Relaxed surfaces of NbV3C2 (Imma)

Miller indices refer to the conventional cell with roughly a = 6.1 Å, b = 6.7 Å, c = 7.1 Å. A slab's termination, or an adsorbate's site, needn't be the most stable one. Unless it was free, the lattice is the bulk crystal's, which may come from another functional.

A (010) slab with H added as an adsorbate (C12HNb6V18), relaxed in r2SCAN with the first 22 atoms held:
37
Lattice="6.0592 0 0 0 7.033 0 0 0 24.14" pbc="T T F"
V 1.515 5.275 6.248
V 4.544 5.275 6.248
C 1.515 1.758 7.373
C 4.544 1.758 7.373
C 0 5.12 7.414
C 3.03 5.43 7.414
Nb 0 0.287 7.525
Nb 3.03 3.229 7.525
V 3.03 0.42 7.633
V 0 3.097 7.633
V 1.515 5.275 8.818
V 4.544 5.275 8.818
V 1.515 1.758 9.479
V 4.544 1.758 9.479
C 3.03 1.619 10.82
C 0 1.897 10.82
Nb 3.03 3.777 10.82
V 0 3.888 10.82
C 1.515 5.275 10.82
C 4.544 5.275 10.82
V 3.03 6.661 10.82
Nb 0 6.773 10.82
V 1.52 1.677 12.163
V 4.539 1.677 12.163
V 1.602 5.384 12.823
V 4.457 5.384 12.823
V 3.03 0.428 14.044
V 0 3.133 14.005
Nb 3.03 3.263 14.013
C 0 5.166 13.97
Nb 0 0.33 14.121
C 1.525 1.809 14.273
C 4.534 1.809 14.273
C 3.03 5.439 14.441
V 1.287 5.286 15.383
V 4.772 5.286 15.383
H 0 5.243 16.693

A (010) slab with Cl added as an adsorbate (C12ClNb6V18), relaxed in r2SCAN with the first 22 atoms held:
37
Lattice="6.0592 0 0 0 7.033 0 0 0 24.14" pbc="T T F"
V 1.515 5.275 6.248
V 4.544 5.275 6.248
C 1.515 1.758 7.373
C 4.544 1.758 7.373
C 0 5.12 7.414
C 3.03 5.43 7.414
Nb 0 0.287 7.525
Nb 3.03 3.229 7.525
V 3.03 0.42 7.633
V 0 3.097 7.633
V 1.515 5.275 8.818
V 4.544 5.275 8.818
V 1.515 1.758 9.479
V 4.544 1.758 9.479
C 3.03 1.619 10.82
C 0 1.897 10.82
Nb 3.03 3.777 10.82
V 0 3.888 10.82
C 1.515 5.275 10.82
C 4.544 5.275 10.82
V 3.03 6.661 10.82
Nb 0 6.773 10.82
V 1.517 1.711 12.162
V 4.542 1.711 12.162
V 1.574 5.348 12.829
V 4.486 5.348 12.829
V 3.03 0.426 14.018
V 0.001 3.116 13.969
Nb 3.029 3.259 14.046
Nb 0 0.314 14.093
C 0.001 5.148 14.061
C 1.522 1.794 14.263
C 4.537 1.796 14.264
C 3.032 5.442 14.414
V 1.348 5.305 15.415
V 4.714 5.304 15.416
Cl 0.002 5.207 17.347

A (010) slab with Cl added as an adsorbate (C12ClNb6V18), relaxed in r2SCAN with the first 22 atoms held:
37
Lattice="6.0592 0 0 0 7.033 0 0 0 24.14" pbc="T T F"
V 1.515 5.275 6.248
V 4.544 5.275 6.248
C 1.515 1.758 7.373
C 4.544 1.758 7.373
C 0 5.12 7.414
C 3.03 5.43 7.414
Nb 0 0.287 7.525
Nb 3.03 3.229 7.525
V 3.03 0.42 7.633
V 0 3.097 7.633
V 1.515 5.275 8.818
V 4.544 5.275 8.818
V 1.515 1.758 9.479
V 4.544 1.758 9.479
C 3.03 1.619 10.82
C 0 1.897 10.82
Nb 3.03 3.777 10.82
V 0 3.888 10.82
C 1.515 5.275 10.82
C 4.544 5.275 10.82
V 3.03 6.661 10.82
Nb 0 6.773 10.82
V 1.515 1.758 12.163
V 4.544 1.758 12.166
V 1.515 5.275 12.83
V 4.544 5.275 12.822
V 3.028 0.424 13.983
V 0.002 3.093 13.983
Nb 0.001 0.285 14.085
Nb 3.029 3.232 14.085
C 6.05 5.115 14.239
C 3.038 5.434 14.239
C 1.515 1.758 14.26
C 4.544 1.758 14.272
V 1.515 5.275 15.438
V 4.544 5.275 15.408
Cl 1.515 5.275 17.632

A (211) slab with H added as an adsorbate (C32HNb16V48), relaxed in r2SCAN with the first 48 atoms held:
97
Lattice="-5.2935 9.6897 0 -11.4361 0 0 0 0 24.041" pbc="T T F"
Nb -8.724 3.91 6.375
Nb -3.006 3.91 6.375
V -11.148 8.22 6.426
V -5.43 8.22 6.426
V -11.597 3.11 6.618
V -5.879 3.11 6.618
C -15.142 7.211 6.726
C -9.424 7.211 6.726
V -14.229 8.931 6.701
V -8.511 8.931 6.701
C -6.95 0.088 6.804
C -1.232 0.088 6.804
C -9.752 2.143 6.8
C -4.034 2.143 6.8
C -12.533 4.817 6.797
C -6.815 4.817 6.797
V -7.949 1.558 7.617
V -2.231 1.558 7.617
Nb -10.731 5.716 7.598
Nb -5.013 5.716 7.598
V -10.903 0.769 7.677
V -5.185 0.769 7.677
V -13.586 6.262 7.654
V -7.868 6.262 7.654
V -9.705 3.275 8.718
V -3.987 3.275 8.718
V -12.528 3.77 8.708
V -6.81 3.77 8.708
V -15.211 8.12 8.718
V -9.493 8.12 8.718
Nb -12.384 8.537 8.749
Nb -6.666 8.537 8.749
C -8.034 2.379 9.436
C -2.316 2.379 9.436
C -10.873 4.704 9.486
C -5.154 4.704 9.486
C -13.711 7.029 9.537
C -7.993 7.029 9.537
C -16.378 9.549 9.486
C -10.66 9.549 9.486
Nb -9.361 0.871 10.223
Nb -3.643 0.871 10.223
V -6.534 1.288 10.255
V -0.816 1.288 10.255
V -9.217 5.638 10.264
V -3.499 5.638 10.264
V -12.04 6.133 10.255
V -6.322 6.133 10.255
V -8.129 3.174 11.285
V -2.408 3.18 11.279
Nb -11.022 3.658 11.33
Nb -5.317 3.669 11.34
V -13.651 8.01 11.286
V -7.915 8.027 11.277
V -10.735 8.57 11.277
V -5.021 8.572 11.276
C -9.27 4.648 12.02
C -3.547 4.646 12.018
C -11.959 7.169 11.992
C -6.238 7.162 11.988
C -12.315 2.107 12.072
C -6.598 2.09 12.075
C -14.79 9.461 12.054
C -9.065 9.464 12.053
V -10.371 6.169 12.742
V -4.649 6.155 12.745
V -7.804 0.667 12.782
V -2.086 0.697 12.793
V -10.641 1.196 12.849
Nb -13.219 5.616 12.803
Nb -7.512 5.619 12.804
V -4.91 1.209 12.851
V -3.704 3.733 13.829
V -9.476 3.769 13.843
V -12.416 2.919 13.901
V -6.737 2.908 13.89
V -12.042 7.922 13.898
V -6.313 7.929 13.869
Nb -9.192 8.458 13.945
Nb -14.914 8.469 13.964
C -10.608 2.373 14.727
C -4.92 2.422 14.676
C -13.382 4.394 14.728
C -7.681 4.393 14.723
C -13.082 9.395 14.716
C -7.379 9.38 14.688
V -11.389 5.219 14.791
V -5.646 5.195 14.758
C -10.487 6.937 14.78
C -4.776 6.937 14.794
V -8.77 1.393 14.877
V -3.158 1.313 15
V -8.768 5.949 15.106
V -14.464 5.962 15.089
Nb -11.645 0.608 15.173
Nb -5.883 0.615 15.203
H -4.243 0.514 16.257

A (211) slab with H added as an adsorbate (C32HNb16V48), relaxed in r2SCAN with the first 48 atoms held:
97
Lattice="-5.2935 9.6897 0 -11.4361 0 0 0 0 24.041" pbc="T T F"
Nb -8.724 3.91 6.375
Nb -3.006 3.91 6.375
V -11.148 8.22 6.426
V -5.43 8.22 6.426
V -11.597 3.11 6.618
V -5.879 3.11 6.618
C -15.142 7.211 6.726
C -9.424 7.211 6.726
V -14.229 8.931 6.701
V -8.511 8.931 6.701
C -6.95 0.088 6.804
C -1.232 0.088 6.804
C -9.752 2.143 6.8
C -4.034 2.143 6.8
C -12.533 4.817 6.797
C -6.815 4.817 6.797
V -7.949 1.558 7.617
V -2.231 1.558 7.617
Nb -10.731 5.716 7.598
Nb -5.013 5.716 7.598
V -10.903 0.769 7.677
V -5.185 0.769 7.677
V -13.586 6.262 7.654
V -7.868 6.262 7.654
V -9.705 3.275 8.718
V -3.987 3.275 8.718
V -12.528 3.77 8.708
V -6.81 3.77 8.708
V -15.211 8.12 8.718
V -9.493 8.12 8.718
Nb -12.384 8.537 8.749
Nb -6.666 8.537 8.749
C -8.034 2.379 9.436
C -2.316 2.379 9.436
C -10.873 4.704 9.486
C -5.154 4.704 9.486
C -13.711 7.029 9.537
C -7.993 7.029 9.537
C -16.378 9.549 9.486
C -10.66 9.549 9.486
Nb -9.361 0.871 10.223
Nb -3.643 0.871 10.223
V -6.534 1.288 10.255
V -0.816 1.288 10.255
V -9.217 5.638 10.264
V -3.499 5.638 10.264
V -12.04 6.133 10.255
V -6.322 6.133 10.255
V -8.138 3.161 11.296
V -2.418 3.178 11.288
Nb -5.303 3.649 11.325
Nb -11.037 3.67 11.338
V -13.66 8.002 11.29
V -7.935 8.003 11.282
V -10.738 8.569 11.27
V -5.024 8.576 11.276
C -9.278 4.643 12.022
C -11.963 7.161 11.986
C -6.244 7.16 11.989
C -14.787 9.468 12.047
C -9.065 9.464 12.039
C -12.317 2.105 12.076
C -6.596 2.104 12.082
C -3.567 4.625 12.053
V -10.375 6.165 12.742
V -4.649 6.171 12.738
V -7.787 0.676 12.787
V -2.053 0.656 12.769
V -10.616 1.22 12.834
V -4.9 1.206 12.828
Nb -13.238 5.612 12.814
Nb -7.506 5.598 12.785
V -9.47 3.767 13.848
V -12.421 2.909 13.912
V -6.676 2.915 13.917
V -3.816 3.798 13.921
V -12.055 7.907 13.879
V -6.365 7.889 13.886
Nb -14.895 8.48 13.949
Nb -9.189 8.477 13.936
C -4.867 2.284 14.695
C -10.587 2.363 14.728
C -13.372 4.399 14.713
C -7.674 4.395 14.732
C -13.088 9.374 14.724
C -7.37 9.369 14.723
V -11.387 5.251 14.794
C -10.482 6.971 14.789
C -4.775 6.999 14.765
V -8.729 1.399 14.887
V -3.008 1.385 14.861
V -5.793 5.325 14.885
V -14.524 5.942 15.105
V -8.739 5.986 15.082
Nb -11.609 0.585 15.152
Nb -5.892 0.559 15.169
H -4.26 4.659 15.59

A (211) slab with H added as an adsorbate (C32HNb16V48), relaxed in r2SCAN with the first 48 atoms held:
97
Lattice="-5.2935 9.6897 0 -11.4361 0 0 0 0 24.041" pbc="T T F"
Nb -8.724 3.91 6.375
Nb -3.006 3.91 6.375
V -11.148 8.22 6.426
V -5.43 8.22 6.426
V -11.597 3.11 6.618
V -5.879 3.11 6.618
C -15.142 7.211 6.726
C -9.424 7.211 6.726
V -14.229 8.931 6.701
V -8.511 8.931 6.701
C -6.95 0.088 6.804
C -1.232 0.088 6.804
C -9.752 2.143 6.8
C -4.034 2.143 6.8
C -12.533 4.817 6.797
C -6.815 4.817 6.797
V -7.949 1.558 7.617
V -2.231 1.558 7.617
Nb -10.731 5.716 7.598
Nb -5.013 5.716 7.598
V -10.903 0.769 7.677
V -5.185 0.769 7.677
V -13.586 6.262 7.654
V -7.868 6.262 7.654
V -9.705 3.275 8.718
V -3.987 3.275 8.718
V -12.528 3.77 8.708
V -6.81 3.77 8.708
V -15.211 8.12 8.718
V -9.493 8.12 8.718
Nb -12.384 8.537 8.749
Nb -6.666 8.537 8.749
C -8.034 2.379 9.436
C -2.316 2.379 9.436
C -10.873 4.704 9.486
C -5.154 4.704 9.486
C -13.711 7.029 9.537
C -7.993 7.029 9.537
C -16.378 9.549 9.486
C -10.66 9.549 9.486
Nb -9.361 0.871 10.223
Nb -3.643 0.871 10.223
V -6.534 1.288 10.255
V -0.816 1.288 10.255
V -9.217 5.638 10.264
V -3.499 5.638 10.264
V -12.04 6.133 10.255
V -6.322 6.133 10.255
V -8.129 3.174 11.282
V -2.413 3.181 11.285
Nb -11.033 3.666 11.337
Nb -5.309 3.66 11.333
V -13.641 8.014 11.28
V -7.935 8.003 11.286
V -10.735 8.567 11.268
V -5.023 8.573 11.277
C -9.268 4.636 12.022
C -3.555 4.64 12.029
C -11.955 7.157 11.982
C -6.241 7.158 11.987
C -14.786 9.459 12.046
C -9.067 9.462 12.045
C -12.322 2.118 12.094
C -6.6 2.102 12.074
V -10.367 6.155 12.736
V -4.659 6.153 12.743
V -7.803 0.678 12.785
V -2.07 0.668 12.782
V -4.921 1.193 12.833
Nb -13.229 5.615 12.801
Nb -7.506 5.605 12.806
V -10.653 1.184 12.851
V -9.463 3.75 13.845
V -12.456 2.903 13.945
V -6.702 2.897 13.907
V -3.749 3.761 13.861
V -12.026 7.913 13.867
V -6.329 7.9 13.883
Nb -14.877 8.428 13.929
Nb -9.192 8.46 13.94
C -4.874 2.344 14.716
C -10.578 2.35 14.701
C -13.389 4.444 14.716
C -7.672 4.379 14.729
C -13.084 9.347 14.709
C -7.382 9.343 14.713
V -11.377 5.226 14.773
V -5.677 5.226 14.796
C -10.48 6.945 14.789
C -4.775 6.954 14.793
V -8.78 1.337 14.891
V -3.071 1.352 14.899
V -14.504 5.956 15.132
V -8.756 5.951 15.098
Nb -11.627 0.581 15.152
Nb -5.915 0.583 15.171
H -1.507 2.014 15.566

A (211) slab with Cl added as an adsorbate (C32ClNb16V48), relaxed in r2SCAN with the first 48 atoms held:
97
Lattice="-5.2935 9.6897 0 -11.4361 0 0 0 0 24.041" pbc="T T F"
Nb -8.724 3.91 6.375
Nb -3.006 3.91 6.375
V -11.148 8.22 6.426
V -5.43 8.22 6.426
V -11.597 3.11 6.618
V -5.879 3.11 6.618
C -15.142 7.211 6.726
C -9.424 7.211 6.726
V -14.229 8.931 6.701
V -8.511 8.931 6.701
C -6.95 0.088 6.804
C -1.232 0.088 6.804
C -9.752 2.143 6.8
C -4.034 2.143 6.8
C -12.533 4.817 6.797
C -6.815 4.817 6.797
V -7.949 1.558 7.617
V -2.231 1.558 7.617
Nb -10.731 5.716 7.598
Nb -5.013 5.716 7.598
V -10.903 0.769 7.677
V -5.185 0.769 7.677
V -13.586 6.262 7.654
V -7.868 6.262 7.654
V -9.705 3.275 8.718
V -3.987 3.275 8.718
V -12.528 3.77 8.708
V -6.81 3.77 8.708
V -15.211 8.12 8.718
V -9.493 8.12 8.718
Nb -12.384 8.537 8.749
Nb -6.666 8.537 8.749
C -8.034 2.379 9.436
C -2.316 2.379 9.436
C -10.873 4.704 9.486
C -5.154 4.704 9.486
C -13.711 7.029 9.537
C -7.993 7.029 9.537
C -16.378 9.549 9.486
C -10.66 9.549 9.486
Nb -9.361 0.871 10.223
Nb -3.643 0.871 10.223
V -6.534 1.288 10.255
V -0.816 1.288 10.255
V -9.217 5.638 10.264
V -3.499 5.638 10.264
V -12.04 6.133 10.255
V -6.322 6.133 10.255
V -8.127 3.18 11.281
V -2.411 3.17 11.288
Nb -11.032 3.664 11.334
Nb -5.308 3.658 11.334
V -13.633 8.025 11.276
V -7.932 8.01 11.288
V -10.741 8.576 11.28
V -5.018 8.571 11.276
C -9.268 4.646 12.021
C -3.552 4.643 12.022
C -11.954 7.16 11.988
C -6.241 7.166 11.992
C -14.773 9.465 12.046
C -12.314 2.092 12.079
C -6.599 2.107 12.079
C -9.07 9.461 12.056
V -4.657 6.159 12.743
V -7.794 0.69 12.791
V -2.087 0.671 12.783
V -10.624 1.21 12.828
Nb -13.23 5.617 12.804
Nb -7.505 5.617 12.811
V -10.369 6.155 12.751
V -4.924 1.192 12.854
V -9.434 3.725 13.827
V -3.757 3.76 13.847
V -12.447 2.902 13.898
V -6.713 2.904 13.92
V -12.038 7.939 13.865
V -6.301 7.942 13.886
Nb -14.92 8.47 13.932
Nb -9.179 8.467 13.965
C -10.634 2.382 14.635
C -4.889 2.357 14.734
C -13.401 4.39 14.724
C -7.671 4.393 14.73
C -13.113 9.389 14.694
C -7.343 9.399 14.713
V -11.381 5.217 14.769
V -5.667 5.221 14.788
C -4.759 6.938 14.777
C -10.496 6.953 14.793
V -3.034 1.396 14.884
V -8.849 1.332 15.046
V -8.773 5.945 15.104
V -14.472 5.963 15.1
Nb -5.916 0.587 15.184
Nb -11.611 0.619 15.279
Cl -9.987 0.713 17.174
